Relaxed structures: Fm-3m Al(100) on P21/c ZrO2(111)

12 cells of Al(100) on 2 of ZrO2(111), with [010] along [10-1]; the film is strained by +4.5% and +0.0% in the plane and −2.1% along its normal. The learned potential PET-MAD placed the film on the substrate, for up to three pairs of terminations. DFT then relaxed up to 6 Å on each side of the interface, with the rest of the substrate held and the rest of the film rigid, and the same atoms of each slab alone.

The strained slab of Fm-3m Al(100) alone (Al72), relaxed in r2SCAN+rVV10:
72
Lattice="4.2106 6.7692 0 -10.4429 6.7692 0 0 0 23.04" pbc="T T F"
Al 0.763 1.744 6.555
Al -2.718 4.002 6.556
Al 0.075 4.564 6.555
Al 2.866 5.13 6.555
Al -6.199 6.255 6.558
Al -3.407 6.822 6.556
Al -0.613 7.384 6.556
Al 2.179 7.95 6.555
Al -6.886 9.077 6.556
Al -4.094 9.642 6.556
Al -1.3 10.205 6.556
Al -4.783 12.463 6.555
Al -3.042 11.337 8.55
Al -0.978 2.874 8.55
Al 1.815 3.438 8.551
Al -4.459 5.131 8.552
Al -1.666 5.694 8.551
Al 1.127 6.259 8.551
Al 3.92 6.823 8.551
Al -7.941 7.387 8.551
Al -5.147 7.951 8.552
Al -2.353 8.515 8.551
Al 0.439 9.08 8.551
Al -5.836 10.772 8.551
Al 0.766 1.747 10.523
Al -2.715 4.003 10.523
Al 0.078 4.567 10.523
Al 2.872 5.131 10.523
Al -6.196 6.26 10.523
Al -3.403 6.824 10.524
Al -0.61 7.389 10.524
Al 2.183 7.952 10.523
Al -6.884 9.08 10.524
Al -4.091 9.645 10.523
Al -1.298 10.209 10.523
Al -4.778 12.465 10.523
Al -0.973 2.876 12.513
Al 1.82 3.44 12.513
Al -4.454 5.132 12.513
Al -1.661 5.696 12.513
Al 1.132 6.261 12.513
Al 3.925 6.825 12.513
Al -7.935 7.389 12.513
Al -5.142 7.953 12.513
Al -2.349 8.517 12.513
Al 0.444 9.081 12.513
Al -5.83 10.773 12.513
Al -3.037 11.337 12.513
Al 0.764 1.748 14.488
Al -2.717 4.004 14.488
Al 0.076 4.568 14.488
Al 2.869 5.132 14.488
Al -6.198 6.26 14.488
Al -3.405 6.825 14.488
Al -0.612 7.389 14.488
Al 2.181 7.953 14.488
Al -6.886 9.081 14.488
Al -4.093 9.645 14.488
Al -1.3 10.209 14.488
Al -4.781 12.466 14.488
Al -0.978 2.874 16.485
Al 1.815 3.438 16.485
Al -4.459 5.13 16.485
Al -1.666 5.694 16.485
Al 1.127 6.258 16.485
Al 3.92 6.822 16.485
Al -7.94 7.386 16.485
Al -5.147 7.951 16.485
Al -2.354 8.515 16.485
Al 0.44 9.079 16.485
Al -5.835 10.771 16.485
Al -3.041 11.335 16.485
